Relaxed point defects in InS (I4/mmm)

Each is one defect in a periodic cell, named by the atoms that it adds and removes. Nearby atoms may have rearranged, and its site needn't be the most stable one. Unless it was free, the lattice is the bulk crystal's, which may come from another functional.

One interstitial Pd atom (In24PdS24, charge +2), relaxed in r2SCAN:
49
Lattice="7.9621 -7.9621 0 0 0 -11.2717 9.9527 1.9905 -5.6359" pbc="T T T"
In 10.014 1.825 -15.566
In 13.992 -2.212 -15.533
S 11.918 -0.063 -15.188
S 13.987 -5.949 -13.072
S 10.067 -5.988 -13.001
S 17.883 -5.968 -13.048
S 6.055 -1.974 -12.924
S 9.938 -1.963 -12.923
In 4.069 0.273 -12.673
In 7.984 0.251 -12.677
In 7.999 -3.786 -12.558
In 11.861 -3.787 -12.624
In 11.935 -4.216 -9.876
In 15.963 -4.201 -9.871
In 3.977 -0.211 -9.932
In 7.966 -0.219 -9.946
In 11.958 -0.196 -9.928
In 7.96 -4.162 -9.816
S 6.016 -1.965 -9.629
S 9.944 -1.948 -9.637
S 6.041 -5.926 -9.491
S 9.944 -5.933 -9.468
S 13.876 -5.903 -9.545
S 7.983 0.219 -7.48
S 4.047 -3.901 -7.357
S 3.946 0.017 -7.393
S 11.914 -3.857 -7.336
S 7.979 -3.873 -7.209
In 5.674 -1.844 -7.178
In 10.276 -1.824 -7.179
In 14.122 -5.828 -7.037
In 5.957 -5.731 -6.973
In 10.026 -5.663 -6.959
In 1.903 -1.722 -7.029
Pd 7.98 -1.729 -5.817
In 13.867 -6.216 -4.309
In 9.863 -6.153 -4.235
In 5.905 -2.197 -4.12
In 10.036 -2.22 -4.11
S 7.983 -0.001 -4.042
S 8.023 -7.937 -3.934
S 4.028 -3.941 -3.92
S 11.981 -3.922 -3.893
S 4.073 -0.094 -3.93
S 8.015 -4.124 -3.771
S 5.973 -5.964 -1.712
S 2.039 -1.965 -1.736
In 7.984 -7.793 -1.407
In 4.113 -3.759 -1.367

One interstitial Pd atom (In24PdS24), relaxed in r2SCAN:
49
Lattice="7.9621 -7.9621 0 0 0 -11.2717 9.9527 1.9905 -5.6359" pbc="T T T"
In 13.945 -2.25 -15.554
In 10.063 1.756 -15.549
S 15.888 -3.993 -15.172
S 7.977 0.27 -15.082
S 10.017 -5.953 -13.02
S 13.887 -5.882 -12.989
S 6.048 -1.953 -13.017
S 9.908 -1.955 -13.002
In 7.972 -3.695 -12.589
In 11.885 -3.707 -12.637
In 4.005 0.317 -12.628
In 7.966 0.398 -12.573
In 7.97 -4.373 -9.91
In 15.958 -4.301 -9.903
In 11.958 -4.234 -9.908
In 4.003 -0.292 -9.918
In 7.986 -0.306 -9.908
In 11.971 -0.267 -9.918
S 13.876 -5.912 -9.569
S 6.036 -1.99 -9.573
S 9.941 -1.964 -9.572
S 10.027 -6.017 -9.538
S 2.024 -2.014 -9.525
S 7.959 0.357 -7.496
S 8.031 -7.902 -7.367
S 7.964 -4.073 -7.418
S 15.901 -3.967 -7.374
S 4.016 -3.94 -7.382
S 11.911 -3.912 -7.382
S 4.006 -0.006 -7.381
In 10.2 -1.859 -7.068
In 5.822 -1.844 -7.071
In 14.008 -5.758 -7.026
In 5.97 -5.718 -6.999
In 9.959 -5.707 -7.002
In 1.99 -1.694 -7.005
Pd 8.034 -1.169 -5.688
In 10.021 -6.314 -4.277
In 13.877 -6.177 -4.265
In 6.06 -2.389 -4.238
In 9.9 -2.39 -4.211
S 4.015 -3.976 -3.902
S 11.964 -3.935 -3.898
S 0.089 0.016 -3.932
S 4.046 -0.049 -3.876
S 7.973 -4.186 -3.793
S 2.03 -1.995 -1.751
In 7.946 -7.701 -1.4
In 4.077 -3.678 -1.372

One interstitial Pd atom (In24PdS24, charge +1, atomic moments summing to 0.8 μB), loosely relaxed in r2SCAN:
49
Lattice="7.9621 -7.9621 0 0 0 -11.2717 9.9527 1.9905 -5.6359" pbc="T T T"
In 10.045 1.756 -15.557
In 13.984 -2.251 -15.538
S 11.961 -0.035 -15.175
S 10.02 -5.941 -13.019
S 13.941 -5.904 -13.023
S 9.929 -1.952 -12.964
S 6.03 -1.949 -12.984
In 7.97 -3.717 -12.594
In 11.884 -3.739 -12.631
In 4.03 0.327 -12.636
In 7.986 0.334 -12.618
In 7.973 -4.286 -9.877
In 15.972 -4.283 -9.889
In 11.95 -4.24 -9.889
In 3.986 -0.264 -9.924
In 7.969 -0.292 -9.926
In 11.963 -0.25 -9.933
S 13.892 -5.916 -9.559
S 6.005 -1.98 -9.599
S 9.958 -1.961 -9.593
S 5.991 -5.971 -9.511
S 9.983 -5.973 -9.505
S 7.969 0.257 -7.48
S 7.984 -7.911 -7.391
S 4.024 -3.922 -7.369
S 11.916 -3.894 -7.356
S 3.965 0.032 -7.387
S 7.958 -3.956 -7.34
In 5.715 -1.826 -7.116
In 10.262 -1.832 -7.111
In 14.05 -5.783 -7.032
In 5.967 -5.702 -6.981
In 9.959 -5.667 -6.981
In 1.947 -1.694 -7.025
Pd 8.009 -1.435 -5.751
In 9.983 -6.287 -4.265
In 13.896 -6.2 -4.279
In 5.971 -2.338 -4.187
In 9.984 -2.338 -4.155
S 4.006 -3.975 -3.897
S 11.988 -3.943 -3.898
S 0.082 0.004 -3.929
S 4.05 -0.043 -3.888
S 7.988 0.133 -3.903
S 7.977 -4.122 -3.813
S 2.044 -1.976 -1.753
S 5.975 -5.96 -1.73
In 7.957 -7.72 -1.403
In 4.076 -3.69 -1.358
